Relaxed surfaces of BaAs2Mn4GeFe (P4/mmm)

Miller indices refer to the conventional cell with roughly a = 4.2 Å, c = 9.7 Å. A slab's termination, or an adsorbate's site, needn't be the most stable one. Unless it was free, the lattice is the bulk crystal's, which may come from another functional.

A (001) slab (8 As, 4 Ba, 4 Fe, 4 Ge and 16 Mn atoms, net moment 11.1 μB), relaxed in r2SCAN:
36
Lattice="5.883 0 0 -0.0034 5.883 0 0 0 35.3686" pbc="T T F"
Ba 0 0 8.393
As 2.942 0 9.776
As -0.002 2.942 9.776
Mn 1.495 1.495 11.207
Mn 4.398 1.484 11.232
Mn 1.482 4.399 11.232
Mn 4.385 4.388 11.207
Ge 0 0 12.781
Fe 2.942 0 12.797
Fe -0.002 2.942 12.797
Ge 2.94 2.942 12.813
Mn 1.464 1.464 14.383
Mn 4.417 1.465 14.358
Mn 1.463 4.418 14.358
Mn 4.416 4.419 14.383
As 2.942 0 15.806
As -0.002 2.942 15.806
Ba 0 0 17.684
Ba 2.94 2.942 17.684
As 2.942 0 19.562
As -0.002 2.942 19.562
Mn 1.464 1.464 20.986
Mn 4.417 1.465 21.011
Mn 1.463 4.418 21.011
Mn 4.416 4.419 20.986
Ge 0 0 22.588
Fe 2.942 0 22.571
Fe -0.002 2.942 22.571
Ge 2.94 2.942 22.555
Mn 4.398 1.484 24.137
Mn 1.482 4.399 24.137
Mn 1.495 1.495 24.161
Mn 4.385 4.388 24.161
As 2.942 0 25.592
As -0.002 2.942 25.592
Ba 0 0 26.976

A (001) slab with As2FeGeMn4 beyond the crystal's formula (4 As, 1 Ba, 2 Fe, 2 Ge and 8 Mn atoms, net moment 4.8 μB), relaxed in r2SCAN:
17
Lattice="4.1611 0 0 0 4.1587 0 0 0 31.6155" pbc="T T F"
As 2.081 2.079 7.974
Mn 2.081 0 9.32
Mn 0 2.079 9.284
Ge 0 0 10.927
Fe 2.081 2.079 10.869
Mn 2.081 0 12.461
Mn 0 2.079 12.504
As 2.081 2.079 13.921
Ba 0 0 15.808
As 2.081 2.079 17.694
Mn 0 2.079 19.112
Mn 2.081 0 19.154
Ge 0 0 20.689
Fe 2.081 2.079 20.747
Mn 2.081 0 22.296
Mn 0 2.079 22.331
As 2.081 2.079 23.641

A (001) slab with Ba beyond the crystal's formula (2 As, 2 Ba, 1 Fe, 1 Ge and 4 Mn atoms, net moment 2 μB), relaxed in r2SCAN:
10
Lattice="4.1611 0 0 0 4.1587 0 0 0 25.5843" pbc="T T F"
Ba 0 0 8.258
As 2.081 2.079 9.713
Mn 2.081 0 11.236
Mn 0 2.079 11.21
Ge 0 0 12.792
Fe 2.081 2.079 12.792
Mn 2.081 0 14.349
Mn 0 2.079 14.375
As 2.081 2.079 15.871
Ba 0 0 17.326
